Relaxed surfaces of Ge16Ni45Ag14 (P-3)

Miller indices refer to the conventional cell with roughly a = 5.0 Å, c = 43.1 Å. A slab's termination, or an adsorbate's site, needn't be the most stable one. Unless it was free, the lattice is the bulk crystal's, which may come from another functional.

A (0001) slab (14 Ag, 16 Ge and 45 Ni atoms), relaxed in r2SCAN with the first 63 atoms held:
75
Lattice="4.9882 0 0 -2.4941 4.3199 0 0 0 54.9639" pbc="T T F"
Ni 0.001 1.448 11.951
Ni -1.241 3.595 11.951
Ni 1.24 3.597 11.951
Ge 2.494 1.44 12.087
Ge 0 0 13.983
Ni -1.236 2.166 14.031
Ni 1.237 2.166 14.031
Ni 0 4.308 14.031
Ni 1.243 0.718 16.057
Ni 3.745 0.718 16.057
Ge 0 2.88 16.081
Ni 2.494 2.884 16.057
Ni 0 1.438 18.107
Ge 2.494 1.44 18.093
Ni -1.249 3.601 18.107
Ni 1.249 3.601 18.107
Ni 2.494 0.001 20.146
Ni 1.248 2.159 20.146
Ni 3.74 2.159 20.146
Ge 0 0 20.151
Ni 1.247 0.72 22.189
Ni 3.741 0.72 22.189
Ge 0 2.88 22.185
Ni 2.494 2.88 22.189
Ni 0 1.44 24.23
Ge 2.494 1.44 24.231
Ni -1.247 3.6 24.23
Ni 1.247 3.6 24.23
Ge 0 0 26.272
Ni 2.494 0 26.272
Ni -1.247 2.16 26.272
Ni 1.247 2.16 26.272
Ni 1.247 0.72 28.314
Ni 3.741 0.72 28.314
Ge 0 2.88 28.313
Ni 2.494 2.88 28.314
Ni 0 1.44 30.355
Ge 2.494 1.44 30.359
Ni -1.247 3.6 30.355
Ni 1.247 3.6 30.355
Ge 0 0 32.393
Ni -1.246 2.161 32.398
Ni 1.246 2.161 32.398
Ni 0 4.319 32.398
Ni 1.245 0.719 34.437
Ni 3.743 0.719 34.437
Ni 2.494 2.882 34.437
Ge 0 2.88 34.451
Ni 0 1.436 36.487
Ge 2.494 1.44 36.463
Ni -1.251 3.602 36.487
Ni 1.251 3.602 36.487
Ni 2.494 0.012 38.514
Ni 1.257 2.154 38.514
Ni 3.73 2.154 38.514
Ge 0 0 38.561
Ge 0 2.88 40.457
Ni 1.254 0.723 40.593
Ni 3.735 0.725 40.593
Ni 2.493 2.872 40.593
Ag 0 0 42.896
Ag 2.494 1.44 42.938
Ag 0 2.88 43.036
Ag 0.818 1.435 7.225
Ag -1.661 2.894 7.225
Ag 0.842 4.311 7.225
Ag 2.494 1.44 9.52
Ag 0 0 9.649
Ag 0 2.88 9.625
Ag 1.643 0.001 45.339
Ag 4.166 1.422 45.339
Ag 1.673 2.897 45.339
Ge 0 0 47.65
Ag 2.494 1.44 47.747
Ag 0 2.88 47.764
